Relaxed structures: P41212 Ti5Si4(001) on F-43m ErAuSn(100)

1 cell of Ti5Si4(001) on 2 of ErAuSn(100), with [010] along [001]; the film is strained by −0.9% and −0.9% in the plane and +0.5% along its normal. The learned potential PET-MAD placed the film on the substrate, for up to three pairs of terminations. DFT then relaxed up to 6 Å on each side of the interface, with the rest of the substrate held and the rest of the film rigid, and the same atoms of each slab alone.

The interface (14 Au, 14 Er, 16 Si, 14 Sn and 20 Ti atoms), relaxed in r2SCAN+rVV10:
78
Lattice="4.6795 4.6795 0 -4.6795 4.6795 0 0 0 48" pbc="T T F"
Au -2.339 4.676 6.545
Sn 2.337 2.419 7.764
Sn 2.335 6.942 7.766
Er 0.199 4.683 7.861
Er 4.473 4.684 7.853
Au -0.002 2.341 9.517
Au -0.001 7.025 9.518
Er -2.34 2.343 11.197
Sn 0.012 4.68 11.205
Sn 4.667 4.68 11.204
Er -2.34 7.017 11.195
Au -2.34 4.679 12.886
Au 2.34 4.679 12.886
Er 0 0 14.54
Sn -2.34 2.34 14.54
Sn 2.34 2.34 14.54
Er 0 4.679 14.54
Au 0 2.34 16.195
Au 0 7.019 16.195
Sn 0 0 17.849
Er -2.34 2.34 17.849
Er 2.34 2.34 17.849
Sn 0 4.679 17.849
Au -2.34 4.679 19.504
Au 2.34 4.679 19.504
Er 0 0 21.158
Sn -2.34 2.34 21.158
Sn 2.34 2.34 21.158
Er 0 4.679 21.158
Au 0 2.34 22.813
Au 0 7.019 22.813
Er 2.345 7.011 24.446
Er 2.334 2.336 24.475
Sn -0.019 4.663 24.495
Sn 4.66 4.688 24.496
Au -2.378 4.686 26.12
Au 2.308 4.659 26.125
Sn 1.881 7.017 27.581
Sn -2.136 7.006 27.73
Er -0.078 0.302 28.005
Er -0.079 4.341 27.978
Au -1.383 2.302 29.935
Ti 0.167 7.001 29.857
Ti 1.779 2.301 30.382
Si 1.723 4.988 30.434
Si -2.937 4.321 30.608
Ti 4.08 4.594 31.343
Ti -0.582 4.644 31.375
Si -0.126 2.305 32.097
Si -1.036 6.982 32.111
Ti 1.674 6.991 32.469
Ti 1.719 3.939 32.875
Ti -2.947 5.551 33.306
Si 3.569 5.541 33.676
Si -0.174 5.553 33.818
Ti -0.579 3.222 34.402
Ti -0.614 7.92 34.456
Si -2.955 3.626 35.006
Si 1.723 2.729 35.167
Ti 1.726 5.527 35.556
Ti 0.089 0.846 35.952
Ti -1.521 5.524 36.344
Si -1.522 2.74 36.709
Si 3.148 3.618 36.893
Ti 0.809 7.928 37.429
Ti 0.772 3.222 37.477
Si 0.377 5.554 38.087
Si -3.362 5.538 38.215
Ti 3.169 5.597 38.544
Ti -1.508 3.915 38.988
Ti -1.503 6.969 39.503
Si 0.443 2.318 39.837
Si 1.214 7.005 39.774
Ti 0.795 4.654 40.499
Ti -3.81 4.63 40.565
Si 3.164 4.423 41.039
Ti -1.528 2.292 41.328
Si -1.497 4.878 41.423

The strained slab of P41212 Ti5Si4(001) alone (16 Si and 20 Ti atoms), relaxed in r2SCAN+rVV10:
36
Lattice="4.6795 4.6795 0 -4.6795 4.6795 0 0 0 25.6" pbc="T T F"
Ti 0.191 6.989 7.055
Si 1.616 4.929 7.489
Ti 1.8 2.276 7.661
Si -3.031 4.342 7.789
Ti 3.929 4.595 8.395
Ti -0.69 4.611 8.506
Si -0.22 2.272 9.139
Si -1.01 6.98 9.258
Ti 1.673 6.954 9.468
Ti 1.684 3.892 9.983
Ti -2.973 5.567 10.424
Si 3.553 5.514 10.769
Si -0.191 5.533 10.935
Ti -0.593 3.191 11.495
Ti -0.621 7.905 11.579
Si -2.959 3.617 12.112
Si 1.711 2.724 12.279
Ti 1.719 5.512 12.662
Ti 0.082 0.831 13.058
Ti -1.529 5.508 13.45
Si -1.529 2.725 13.815
Si 3.141 3.603 13.999
Ti 0.802 7.913 14.535
Ti 0.765 3.207 14.583
Si 0.37 5.539 15.193
Si -3.37 5.523 15.321
Ti 3.161 5.582 15.65
Ti -1.516 3.9 16.094
Ti -1.51 6.954 16.609
Si 0.435 2.303 16.943
Si 1.206 6.99 16.88
Ti 0.787 4.639 17.605
Ti -3.817 4.615 17.671
Si 3.157 4.408 18.145
Ti -1.535 2.276 18.434
Si -1.504 4.863 18.529

The interface (14 Au, 14 Er, 16 Si, 14 Sn and 20 Ti atoms), relaxed in r2SCAN+rVV10:
78
Lattice="4.6795 4.6795 0 -4.6795 4.6795 0 0 0 48" pbc="T T F"
Au -2.339 4.676 6.527
Sn 2.337 2.419 7.746
Sn 2.335 6.942 7.748
Er 0.199 4.683 7.843
Er 4.473 4.684 7.835
Au -0.002 2.341 9.499
Au -0.001 7.025 9.499
Er -2.34 2.343 11.178
Sn 0.012 4.68 11.187
Sn 4.667 4.68 11.186
Er -2.34 7.017 11.177
Au -2.34 4.679 12.868
Au 2.34 4.679 12.868
Er 0 0 14.522
Sn -2.34 2.34 14.522
Sn 2.34 2.34 14.522
Er 0 4.679 14.522
Au 0 2.34 16.177
Au 0 7.019 16.177
Sn 0 0 17.831
Er -2.34 2.34 17.831
Er 2.34 2.34 17.831
Sn 0 4.679 17.831
Au -2.34 4.679 19.486
Au 2.34 4.679 19.486
Er 0 0 21.14
Sn -2.34 2.34 21.14
Sn 2.34 2.34 21.14
Er 0 4.679 21.14
Au 0 2.34 22.795
Au 0 7.019 22.795
Er 2.343 2.347 24.445
Er 2.333 7.021 24.433
Sn -4.673 4.679 24.476
Sn 0.009 4.685 24.478
Au -2.346 4.662 26.098
Au 2.374 4.708 26.101
Sn 2.274 2.352 27.588
Sn -2.104 2.333 27.699
Er 0.031 4.867 27.951
Er 0.039 9.117 28.045
Au 0.099 2.363 29.322
Si 0.797 6.935 29.688
Ti -1.882 6.905 30.275
Ti -1.967 3.885 30.398
Ti 2.683 5.574 31.027
Si -3.862 5.433 31.12
Si -0.035 5.389 31.228
Ti 0.329 3.097 31.993
Ti 0.364 7.814 32.007
Si 2.706 3.551 32.58
Si -1.96 2.732 32.73
Ti -1.949 5.481 33.058
Ti -0.348 0.788 33.47
Ti 1.293 5.468 33.87
Si 1.283 2.652 34.284
Si -3.389 3.591 34.429
Ti -1.022 3.155 35.049
Ti -1.044 7.858 34.98
Si -0.624 5.491 35.614
Si 3.148 5.484 35.778
Ti -3.4 5.498 36.155
Ti 1.278 3.867 36.54
Ti 1.271 6.923 36.944
Si -1.494 6.935 37.309
Si -0.647 2.248 37.465
Ti -1.008 4.592 38.048
Ti 3.639 4.543 38.107
Si -3.377 4.149 38.702
Si 1.292 5.079 38.834
Ti 1.326 2.26 39.069
Ti -0.293 6.95 39.628
Ti -1.91 2.288 39.911
Si -1.992 5.108 40.44
Si 2.674 4.071 40.522
Ti -4.347 4.566 41.054
Ti 0.312 4.657 41.125
Si 0.188 2.27 41.435

The strained slab of P41212 Ti5Si4(001) alone (16 Si and 20 Ti atoms), relaxed in r2SCAN+rVV10:
36
Lattice="4.6795 4.6795 0 -4.6795 4.6795 0 0 0 25.6" pbc="T T F"
Si 0.662 6.865 6.909
Ti -1.864 6.906 7.62
Ti -1.979 3.859 7.663
Si -3.854 5.449 8.295
Ti 2.607 5.61 8.37
Si -0.034 5.388 8.611
Ti 0.343 3.048 9.205
Ti 0.365 7.821 9.304
Si 2.698 3.546 9.849
Si -1.955 2.776 10.001
Ti -1.957 5.486 10.357
Ti -0.367 0.795 10.725
Ti 1.285 5.484 11.152
Si 1.264 2.66 11.542
Si -3.401 3.598 11.709
Ti -1.03 3.166 12.323
Ti -1.062 7.873 12.255
Si -0.639 5.503 12.883
Si 3.133 5.496 13.047
Ti -3.415 5.511 13.424
Ti 1.264 3.88 13.809
Ti 1.256 6.936 14.213
Si -1.509 6.947 14.579
Si -0.662 2.261 14.734
Ti -1.023 4.605 15.317
Ti 3.625 4.556 15.376
Si -3.392 4.162 15.971
Si 1.277 5.092 16.103
Ti 1.311 2.273 16.338
Ti -0.308 6.963 16.897
Ti -1.925 2.301 17.18
Si -2.006 5.12 17.709
Si 2.659 4.083 17.791
Ti -4.361 4.579 18.323
Ti 0.298 4.67 18.394
Si 0.173 2.283 18.704

The interface (14 Au, 14 Er, 16 Si, 14 Sn and 20 Ti atoms), relaxed in r2SCAN+rVV10:
78
Lattice="4.6795 4.6795 0 -4.6795 4.6795 0 0 0 50.4" pbc="T T F"
Au -2.339 4.676 7.59
Sn 2.337 2.419 8.809
Sn 2.335 6.942 8.812
Er 0.199 4.683 8.906
Er 4.473 4.684 8.899
Au -0.002 2.341 10.562
Au -0.001 7.025 10.563
Er -2.34 2.343 12.242
Sn 4.667 4.68 12.25
Er -2.34 7.017 12.241
Sn 0.012 4.68 12.25
Au -2.34 4.679 13.931
Au 2.34 4.679 13.931
Er 0 0 15.586
Sn -2.34 2.34 15.586
Sn 2.34 2.34 15.586
Er 0 4.679 15.586
Au 0 2.34 17.24
Au 0 7.019 17.24
Sn 0 0 18.895
Er -2.34 2.34 18.895
Er 2.34 2.34 18.895
Sn 0 4.679 18.895
Au -2.34 4.679 20.549
Au 2.34 4.679 20.549
Er 0 0 22.204
Sn -2.34 2.34 22.204
Sn 2.34 2.34 22.204
Er 0 4.679 22.204
Au 0 2.34 23.858
Au 0 7.019 23.858
Sn 0.007 0.007 25.51
Er -2.338 2.341 25.547
Sn 0.009 4.671 25.497
Er -2.338 7.018 25.528
Au -2.355 4.672 27.157
Au 2.384 4.695 27.156
Er 0.035 4.446 28.754
Sn -1.971 7.012 28.765
Er 0.029 0.209 28.902
Sn 2.159 7 29.125
Au 1.019 2.353 30.845
Ti -0.189 7.012 31.142
Si -0.335 4.346 31.451
Si -0.276 0.309 31.722
Ti 2.013 4.854 32.038
Ti -2.593 4.765 32.206
Si -2.091 7.14 32.88
Si 1.673 7.117 32.966
Ti -0.277 2.405 33.412
Ti -0.258 5.508 33.73
Ti -0.238 8.529 34.181
Si 1.626 3.912 34.477
Si -2.163 3.884 34.67
Ti -2.55 6.231 35.223
Ti 2.096 6.197 35.305
Si -0.238 1.121 35.852
Si -0.247 6.692 36.027
Ti -0.23 3.894 36.37
Ti 2.803 3.906 36.792
Ti -3.49 3.907 37.182
Si 1.193 2.013 37.56
Si 1.18 5.812 37.73
Ti -1.16 1.503 38.249
Ti -1.191 6.219 38.332
Si -1.578 3.882 38.899
Si -0.656 8.579 39.06
Ti 1.216 3.861 39.414
Ti -3.464 5.505 39.848
Ti 1.228 7.143 40.316
Si -0.747 2.424 40.57
Si -1.563 7.128 40.694
Ti -1.105 4.787 41.327
Ti 3.629 4.809 41.416
Si 1.256 5.082 41.995
Ti 1.104 2.467 42.188
Si -3.394 4.471 42.309
Ti -1.951 2.419 42.77

The strained slab of P41212 Ti5Si4(001) alone (16 Si and 20 Ti atoms), relaxed in r2SCAN+rVV10:
36
Lattice="4.6795 4.6795 0 -4.6795 4.6795 0 0 0 25.6" pbc="T T F"
Si -0.224 4.549 6.984
Ti -0.195 7.138 7.131
Si -0.207 0.332 7.42
Ti 2.07 4.843 7.89
Ti -2.502 4.8 7.953
Si -2.176 7.147 8.626
Si 1.741 7.14 8.719
Ti -0.243 2.498 8.942
Ti -0.233 5.548 9.48
Ti -0.224 8.507 9.958
Si 1.628 3.913 10.251
Si -2.112 3.894 10.39
Ti -2.519 6.228 10.996
Ti 2.126 6.201 11.056
Si -0.21 1.138 11.587
Si -0.22 6.691 11.781
Ti -0.214 3.909 12.13
Ti 2.827 3.913 12.549
Ti -3.466 3.913 12.938
Si 1.218 2.02 13.317
Si 1.204 5.819 13.487
Ti -1.135 1.51 14.006
Ti -1.167 6.225 14.089
Si -1.553 3.889 14.655
Si -0.631 8.585 14.817
Ti 1.241 3.867 15.171
Ti -3.439 5.511 15.605
Ti 1.252 7.15 16.072
Si -0.723 2.431 16.326
Si -1.538 7.134 16.451
Ti -1.08 4.794 17.083
Ti 3.653 4.815 17.173
Si 1.28 5.089 17.752
Ti 1.128 2.473 17.945
Si -3.369 4.477 18.066
Ti -1.926 2.425 18.527
